Relaxed crystal structures

Zn3O2 (R-3m), relaxed in r2SCAN:
{"group": "R-3m", "cell": {"a": 2.995, "c": 21.092}, "sites": [["Zn", "3a", 0, 0, 0], ["Zn", "6c", 0, 0, 0.2137], ["O", "6c", 0, 0, 0.3917]]}

Zn3O2 (P-4m2), relaxed in r2SCAN:
{"group": "P-4m2", "cell": {"a": 3.127, "c": 7.18}, "sites": [["Zn", "1a", 0, 0, 0], ["Zn", "2f", 0.5, 0.5, 0.337], ["O", "2g", 0, 0.5, 0.1658]]}

Zn3O2 (P-4m2), relaxed in r2SCAN:
{"group": "P-4m2", "cell": {"a": 3.237, "c": 94.195}, "sites": [["Zn", "1a", 0, 0, 0], ["Zn", "2f", 0.5, 0.5, 0.024], ["Zn", "2e", 0, 0, 0.0479], ["Zn", "2f", 0.5, 0.5, 0.0719], ["Zn", "2e", 0, 0, 0.0958], ["Zn", "2f", 0.5, 0.5, 0.1198], ["Zn", "2e", 0, 0, 0.1437], ["Zn", "2f", 0.5, 0.5, 0.1677], ["Zn", "2e", 0, 0, 0.1916], ["Zn", "2f", 0.5, 0.5, 0.2156], ["Zn", "2e", 0, 0, 0.2395], ["Zn", "2f", 0.5, 0.5, 0.2635], ["Zn", "2e", 0, 0, 0.2875], ["Zn", "2f", 0.5, 0.5, 0.3114], ["Zn", "2e", 0, 0, 0.3354], ["Zn", "2f", 0.5, 0.5, 0.3593], ["Zn", "2e", 0, 0, 0.3843], ["Zn", "2f", 0.5, 0.5, 0.4002], ["Zn", "2e", 0, 0, 0.4145], ["Zn", "2f", 0.5, 0.5, 0.429], ["Zn", "2e", 0, 0, 0.4434], ["Zn", "2f", 0.5, 0.5, 0.4576], ["Zn", "2e", 0, 0, 0.4716], ["Zn", "2f", 0.5, 0.5, 0.4859], ["Zn", "1d", 0, 0, 0.5], ["O", "2g", 0, 0.5, 0.012], ["O", "2g", 0.5, 0, 0.0359], ["O", "2g", 0, 0.5, 0.0599], ["O", "2g", 0.5, 0, 0.0838], ["O", "2g", 0, 0.5, 0.1078], ["O", "2g", 0.5, 0, 0.1318], ["O", "2g", 0, 0.5, 0.1557], ["O", "2g", 0.5, 0, 0.1797], ["O", "2g", 0, 0.5, 0.2036], ["O", "2g", 0.5, 0, 0.2276], ["O", "2g", 0, 0.5, 0.2516], ["O", "2g", 0.5, 0, 0.2755], ["O", "2g", 0, 0.5, 0.2995], ["O", "2g", 0.5, 0, 0.3235], ["O", "2g", 0, 0.5, 0.3475], ["O", "2g", 0.5, 0, 0.3715]]}

Zn3O2 (Cm), relaxed in r2SCAN:
{"group": "Cm", "cell": {"a": 118.221, "b": 3.237, "c": 5.228, "beta": 91.44}, "sites": [["Zn", "2a", 0.0079, 0, 0.0039], ["Zn", "2a", 0.0316, 0.5, 0.0174], ["Zn", "2a", 0.0552, 0, 0.0309], ["Zn", "2a", 0.0789, 0.5, 0.0446], ["Zn", "2a", 0.1025, 0, 0.0584], ["Zn", "2a", 0.1262, 0.5, 0.0722], ["Zn", "2a", 0.1499, 0, 0.0859], ["Zn", "2a", 0.1737, 0.5, 0.0977], ["Zn", "2a", 0.0158, 0.5, 0.5084], ["Zn", "2a", 0.0394, 0, 0.5219], ["Zn", "2a", 0.0631, 0.5, 0.5355], ["Zn", "2a", 0.0867, 0, 0.5492], ["Zn", "2a", 0.1104, 0.5, 0.563], ["Zn", "2a", 0.134, 0, 0.577], ["Zn", "2a", 0.1576, 0.5, 0.5915], ["Zn", "2a", 0.1813, 0, 0.595], ["Zn", "2a", -0.0079, 0, 0.495], ["Zn", "2a", -0.0315, 0.5, 0.4817], ["Zn", "2a", -0.0552, 0, 0.4685], ["Zn", "2a", -0.0789, 0.5, 0.4555], ["Zn", "2a", -0.1025, 0, 0.4425], ["Zn", "2a", -0.1262, 0.5, 0.4296], ["Zn", "2a", -0.1499, 0, 0.4166], ["Zn", "2a", -0.1737, 0.5, 0.4017], ["Zn", "2a", -0.0158, 0.5, 0.9905], ["Zn", "2a", -0.0394, 0, 0.9773], ["Zn", "2a", -0.0631, 0.5, 0.9642], ["Zn", "2a", -0.0867, 0, 0.9512], ["Zn", "2a", -0.1104, 0.5, 0.9383], ["Zn", "2a", -0.134, 0, 0.9256], ["Zn", "2a", -0.1576, 0.5, 0.9135], ["Zn", "2a", -0.1813, 0, 0.8903], ["Zn", "2a", 0.1981, 0, -0.0149], ["Zn", "2a", 0.2016, 0, 0.484], ["Zn", "2a", 0.2134, 0.5, 0.2218], ["Zn", "2a", 0.2143, 0.5, 0.7437], ["Zn", "2a", 0.2287, 0, -0.0084], ["Zn", "2a", 0.2281, 0, 0.4865], ["Zn", "2a", 0.2431, 0.5, 0.2484], ["Zn", "2a", 0.2427, 0.5, 0.7419], ["Zn", "2a", 0.257, 0, -0.0029], ["Zn", "2a", 0.2574, 0, 0.5055], ["Zn", "2a", 0.2712, 0.5, 0.2576], ["Zn", "2a", 0.272, 0.5, 0.7571], ["Zn", "2a", 0.286, 0, 0.0257], ["Zn", "2a", 0.2863, 0, 0.5032], ["Zn", "2a", 0.3019, 0.5, 0.2815], ["Zn", "2a", 0.2983, 0.5, 0.7717], ["O", "2a", 0.0079, 0, 0.3825], ["O", "2a", 0.0316, 0.5, 0.396], ["O", "2a", 0.0552, 0, 0.4095], ["O", "2a", 0.0789, 0.5, 0.4232], ["O", "2a", 0.1025, 0, 0.4369], ["O", "2a", 0.1262, 0.5, 0.4508], ["O", "2a", 0.1498, 0, 0.4646], ["O", "2a", 0.1734, 0.5, 0.4756], ["O", "2a", 0.0158, 0.5, 0.887], ["O", "2a", 0.0394, 0, 0.9005], ["O", "2a", 0.0631, 0.5, 0.9141], ["O", "2a", 0.0868, 0, 0.9278], ["O", "2a", 0.1104, 0.5, 0.9416], ["O", "2a", 0.1341, 0, 0.9556], ["O", "2a", 0.1578, 0.5, 0.9695], ["O", "2a", 0.1813, 0, 0.9762], ["O", "2a", -0.0079, 0, 0.8736], ["O", "2a", -0.0316, 0.5, 0.8603], ["O", "2a", -0.0552, 0, 0.8471], ["O", "2a", -0.0789, 0.5, 0.8341], ["O", "2a", -0.1025, 0, 0.8211], ["O", "2a", -0.1262, 0.5, 0.8082], ["O", "2a", -0.1498, 0, 0.7953], ["O", "2a", -0.1734, 0.5, 0.7799], ["O", "2a", -0.0158, 0.5, 0.3691], ["O", "2a", -0.0394, 0, 0.3559], ["O", "2a", -0.0631, 0.5, 0.3428], ["O", "2a", -0.0868, 0, 0.3298], ["O", "2a", -0.1104, 0.5, 0.3169], ["O", "2a", -0.1341, 0, 0.3041], ["O", "2a", -0.1578, 0.5, 0.2912], ["O", "2a", -0.1813, 0, 0.2713]]}

Zn3O2 (P3m1), relaxed in r2SCAN:
{"group": "P3m1", "cell": {"a": 3.2, "c": 115.456}, "sites": [["Zn", "1a", 0, 0, 0.0155], ["Zn", "1b", "1/3", "2/3", 0.0383], ["Zn", "1a", 0, 0, 0.0612], ["Zn", "1b", "1/3", "2/3", 0.0841], ["Zn", "1a", 0, 0, 0.1069], ["Zn", "1b", "1/3", "2/3", 0.1297], ["Zn", "1a", 0, 0, 0.1526], ["Zn", "1b", "1/3", "2/3", 0.1754], ["Zn", "1a", 0, 0, 0.1982], ["Zn", "1b", "1/3", "2/3", 0.2211], ["Zn", "1a", 0, 0, 0.2439], ["Zn", "1b", "1/3", "2/3", 0.2667], ["Zn", "1a", 0, 0, 0.2895], ["Zn", "1b", "1/3", "2/3", 0.3124], ["Zn", "1a", 0, 0, 0.3352], ["Zn", "1b", "1/3", "2/3", 0.358], ["Zn", "1a", 0, 0, 0.3808], ["Zn", "1b", "1/3", "2/3", 0.4037], ["Zn", "1a", 0, 0, 0.4265], ["Zn", "1b", "1/3", "2/3", 0.4493], ["Zn", "1a", 0, 0, 0.4721], ["Zn", "1b", "1/3", "2/3", 0.4949], ["Zn", "1a", 0, 0, 0.5178], ["Zn", "1b", "1/3", "2/3", 0.5406], ["Zn", "1a", 0, 0, 0.5634], ["Zn", "1b", "1/3", "2/3", 0.5862], ["Zn", "1a", 0, 0, 0.609], ["Zn", "1b", "1/3", "2/3", 0.6318], ["Zn", "1a", 0, 0, 0.6547], ["Zn", "1b", "1/3", "2/3", 0.6775], ["Zn", "1a", 0, 0, 0.7003], ["Zn", "1b", "1/3", "2/3", 0.7231], ["Zn", "1a", 0, 0, 0.7463], ["Zn", "1a", 0, 0, 0.7681], ["Zn", "1b", "1/3", "2/3", 0.7847], ["Zn", "1c", "2/3", "1/3", 0.8012], ["Zn", "1a", 0, 0, 0.8177], ["Zn", "1b", "1/3", "2/3", 0.8343], ["Zn", "1c", "2/3", "1/3", 0.8509], ["Zn", "1a", 0, 0, 0.8674], ["Zn", "1b", "1/3", "2/3", 0.8841], ["Zn", "1c", "2/3", "1/3", 0.9006], ["Zn", "1a", 0, 0, 0.9171], ["Zn", "1b", "1/3", "2/3", 0.9337], ["Zn", "1c", "2/3", "1/3", 0.9503], ["Zn", "1a", 0, 0, 0.9669], ["Zn", "1b", "1/3", "2/3", 0.9835], ["Zn", "1c", "2/3", "1/3", 1], ["O", "1a", 0, 0, 0.0325], ["O", "1b", "1/3", "2/3", 0.0553], ["O", "1a", 0, 0, 0.0782], ["O", "1b", "1/3", "2/3", 0.1011], ["O", "1a", 0, 0, 0.1239], ["O", "1b", "1/3", "2/3", 0.1468], ["O", "1a", 0, 0, 0.1696], ["O", "1b", "1/3", "2/3", 0.1924], ["O", "1a", 0, 0, 0.2153], ["O", "1b", "1/3", "2/3", 0.2381], ["O", "1a", 0, 0, 0.2609], ["O", "1b", "1/3", "2/3", 0.2838], ["O", "1a", 0, 0, 0.3066], ["O", "1b", "1/3", "2/3", 0.3294], ["O", "1a", 0, 0, 0.3523], ["O", "1b", "1/3", "2/3", 0.3751], ["O", "1a", 0, 0, 0.3979], ["O", "1b", "1/3", "2/3", 0.4207], ["O", "1a", 0, 0, 0.4436], ["O", "1b", "1/3", "2/3", 0.4664], ["O", "1a", 0, 0, 0.4892], ["O", "1b", "1/3", "2/3", 0.512], ["O", "1a", 0, 0, 0.5348], ["O", "1b", "1/3", "2/3", 0.5577], ["O", "1a", 0, 0, 0.5805], ["O", "1b", "1/3", "2/3", 0.6033], ["O", "1a", 0, 0, 0.6261], ["O", "1b", "1/3", "2/3", 0.6489], ["O", "1a", 0, 0, 0.6717], ["O", "1b", "1/3", "2/3", 0.6946], ["O", "1a", 0, 0, 0.7174], ["O", "1b", "1/3", "2/3", 0.7402]]}

Zn3O2 (Cmc21), relaxed in r2SCAN:
{"group": "Cmc2_1", "cell": {"a": 51.424, "b": 5.665, "c": 5.219}, "sites": [["Zn", "4a", 0, -0.1028, 0.0258], ["Zn", "4a", 0, 0.4538, 0.19], ["Zn", "8b", 0.0444, 0.2438, 0.4073], ["Zn", "8b", 0.0312, 0.2187, 0.8928], ["Zn", "8b", 0.0773, 0.3222, -0.0411], ["Zn", "8b", 0.1097, 0.835, -0.0264], ["Zn", "8b", 0.1406, 0.3353, -0.0259], ["Zn", "8b", 0.172, 0.8347, -0.026], ["Zn", "8b", 0.2031, 0.3345, -0.0262], ["Zn", "8b", 0.2344, 0.8344, -0.0262], ["O", "8b", 0.0796, 0.3415, 0.3444], ["O", "8b", 0.1093, 0.8356, 0.3526], ["O", "8b", 0.1408, 0.3349, 0.3534], ["O", "8b", 0.1718, 0.8349, 0.3538], ["O", "8b", 0.2032, 0.3352, 0.3535], ["O", "8b", 0.2343, 0.8352, 0.3535]]}

Zn3O2 (P42/mcm), relaxed in r2SCAN:
{"group": "P4_2/mcm", "cell": {"a": 5.982, "c": 5.694}, "sites": [["Zn", "2b", 0, 0, 0.25], ["Zn", "4i", 0.3661, 0.3661, 0], ["O", "4i", 0.1577, 0.1577, 0]]}

ZnO (P42/mcm), relaxed in r2SCAN:
{"group": "P4_2/mcm", "cell": {"a": 4.363, "c": 5.746}, "sites": [["Zn", "2b", 0, 0, 0.25], ["Zn", "2c", 0.5, 0.5, 0], ["O", "4i", 0.2149, 0.2149, 0]]}

Zn3O2 (P3m1), relaxed in r2SCAN:
{"group": "P3m1", "cell": {"a": 3.185, "c": 7.756}, "sites": [["Zn", "1a", 0, 0, 0], ["O", "1a", 0, 0, 0.2485], ["Zn", "1b", "1/3", "2/3", 0.3485], ["Zn", "1b", "1/3", "2/3", 0.6574], ["O", "1b", "1/3", "2/3", 0.9065]]}

Zn (I4/mmm), relaxed in r2SCAN:
{"group": "I4/mmm", "cell": {"a": 3.364, "c": 2.591}, "sites": [["Zn", "2a", 0, 0, 0]]}

Zn3O2 (Pmc21), relaxed in r2SCAN:
{"group": "Pmc2_1", "cell": {"a": 3.224, "b": 52.044, "c": 5.229}, "sites": [["Zn", "2a", 0, 0.0179, -0.0036], ["Zn", "2b", 0.5, 0.0718, -0.0031], ["Zn", "2a", 0, 0.1256, -0.0024], ["Zn", "2b", 0.5, 0.1795, -0.0015], ["Zn", "2a", 0, 0.2334, -0.0003], ["Zn", "2b", 0.5, 0.2873, 0.0008], ["Zn", "2a", 0, 0.3415, 0], ["Zn", "2b", 0.5, 0.0359, 0.4965], ["Zn", "2a", 0, 0.0898, 0.4971], ["Zn", "2b", 0.5, 0.1436, 0.4979], ["Zn", "2a", 0, 0.1974, 0.499], ["Zn", "2b", 0.5, 0.2512, 0.5003], ["Zn", "2a", 0, 0.3049, 0.5023], ["Zn", "2b", 0.5, 0.3589, 0.4938], ["Zn", "2b", 0.5, 0.3971, 0.8875], ["Zn", "2b", 0.5, 0.4054, 0.3812], ["Zn", "2a", 0, 0.4325, 0.1151], ["Zn", "2a", 0, 0.4339, 0.6375], ["Zn", "2b", 0.5, 0.4668, 0.8777], ["Zn", "2b", 0.5, 0.4659, 0.3747], ["Zn", "2a", 0, 0.5001, 0.1261], ["O", "2a", 0, 0.0179, 0.3748], ["O", "2b", 0.5, 0.0718, 0.3752], ["O", "2a", 0, 0.1257, 0.376], ["O", "2b", 0.5, 0.1795, 0.3769], ["O", "2a", 0, 0.2334, 0.3781], ["O", "2b", 0.5, 0.2872, 0.3793], ["O", "2a", 0, 0.3409, 0.3778], ["O", "2b", 0.5, 0.036, 0.8749], ["O", "2a", 0, 0.0899, 0.8755], ["O", "2b", 0.5, 0.1437, 0.8763], ["O", "2a", 0, 0.1976, 0.8773], ["O", "2b", 0.5, 0.2516, 0.8787], ["O", "2a", 0, 0.3056, 0.8799], ["O", "2b", 0.5, 0.359, 0.8741]]}

Zn3O2 (P-4m2), relaxed in r2SCAN:
{"group": "P-4m2", "cell": {"a": 3.2, "c": 36.316}, "sites": [["Zn", "1a", 0, 0, 0], ["Zn", "2f", 0.5, 0.5, 0.0633], ["Zn", "2e", 0, 0, 0.1265], ["Zn", "2f", 0.5, 0.5, 0.1898], ["Zn", "2e", 0, 0, 0.2531], ["Zn", "2f", 0.5, 0.5, 0.3164], ["Zn", "2e", 0, 0, 0.3819], ["Zn", "2f", 0.5, 0.5, 0.4241], ["Zn", "2e", 0, 0, 0.4617], ["Zn", "1c", 0.5, 0.5, 0.5], ["O", "2g", 0, 0.5, 0.0316], ["O", "2g", 0.5, 0, 0.095], ["O", "2g", 0, 0.5, 0.1583], ["O", "2g", 0.5, 0, 0.2216], ["O", "2g", 0, 0.5, 0.2849], ["O", "2g", 0.5, 0, 0.3483]]}

Zn3O2 (C2221), relaxed in r2SCAN:
{"group": "C222_1", "cell": {"a": 4.563, "b": 74.687, "c": 4.438}, "sites": [["Zn", "4a", 0.1602, 0, 0], ["Zn", "4b", 0, 0.0949, 0.25], ["Zn", "4b", 0, 0.157, 0.25], ["Zn", "4b", 0, 0.219, 0.25], ["Zn", "4b", 0, 0.281, 0.25], ["Zn", "4b", 0, 0.343, 0.25], ["Zn", "4b", 0, 0.405, 0.25], ["Zn", "4b", 0, 0.5627, 0.25], ["Zn", "4b", 0, 0.6259, 0.25], ["Zn", "4b", 0, 0.688, 0.25], ["Zn", "4b", 0, 0.75, 0.25], ["Zn", "4b", 0, 0.812, 0.25], ["Zn", "4b", 0, 0.874, 0.25], ["Zn", "4b", 0, 0.9356, 0.25], ["Zn", "8c", 0.1659, 0.4813, 0.005], ["Zn", "8c", 0.1825, 0.0372, 0.0122], ["O", "8c", 0.2455, 0.4207, 0.9973], ["O", "8c", 0.2491, 0.1104, 0.9999], ["O", "8c", 0.2499, 0.1724, 0], ["O", "8c", 0.25, 0.2035, 0.5], ["O", "8c", 0.25, 0.2345, 0], ["O", "8c", 0.2497, 0.3586, 0.9998]]}

Zn3O2 (I-4m2), relaxed in r2SCAN:
{"group": "I-4m2", "cell": {"a": 3.228, "c": 190.907}, "sites": [["Zn", "2a", 0, 0, 0], ["Zn", "4e", 0.5, 0.5, 0.0119], ["Zn", "4e", 0, 0, 0.0237], ["Zn", "4e", 0.5, 0.5, 0.0356], ["Zn", "4e", 0, 0, 0.0475], ["Zn", "4e", 0.5, 0.5, 0.0594], ["Zn", "4e", 0, 0, 0.0712], ["Zn", "4e", 0.5, 0.5, 0.0831], ["Zn", "4e", 0, 0, 0.095], ["Zn", "4e", 0.5, 0.5, 0.1068], ["Zn", "4e", 0, 0, 0.1187], ["Zn", "4e", 0.5, 0.5, 0.1306], ["Zn", "4e", 0, 0, 0.1425], ["Zn", "4e", 0.5, 0.5, 0.1543], ["Zn", "4e", 0, 0, 0.1662], ["Zn", "4e", 0.5, 0.5, 0.1781], ["Zn", "4e", 0, 0, 0.1901], ["Zn", "4f", 0, 0.5, 0.2003], ["Zn", "4f", 0.5, 0, 0.2075], ["Zn", "4f", 0, 0.5, 0.2147], ["Zn", "4f", 0.5, 0, 0.2219], ["Zn", "4f", 0, 0.5, 0.229], ["Zn", "4f", 0.5, 0, 0.2359], ["Zn", "4f", 0, 0.5, 0.243], ["Zn", "2d", 0, 0.5, 0.75], ["O", "4f", 0, 0.5, 0.0059], ["O", "4f", 0.5, 0, 0.0178], ["O", "4f", 0, 0.5, 0.0297], ["O", "4f", 0.5, 0, 0.0416], ["O", "4f", 0, 0.5, 0.0534], ["O", "4f", 0.5, 0, 0.0653], ["O", "4f", 0, 0.5, 0.0772], ["O", "4f", 0.5, 0, 0.089], ["O", "4f", 0, 0.5, 0.1009], ["O", "4f", 0.5, 0, 0.1128], ["O", "4f", 0, 0.5, 0.1247], ["O", "4f", 0.5, 0, 0.1365], ["O", "4f", 0, 0.5, 0.1484], ["O", "4f", 0.5, 0, 0.1603], ["O", "4f", 0, 0.5, 0.1722], ["O", "4f", 0.5, 0, 0.1841]]}
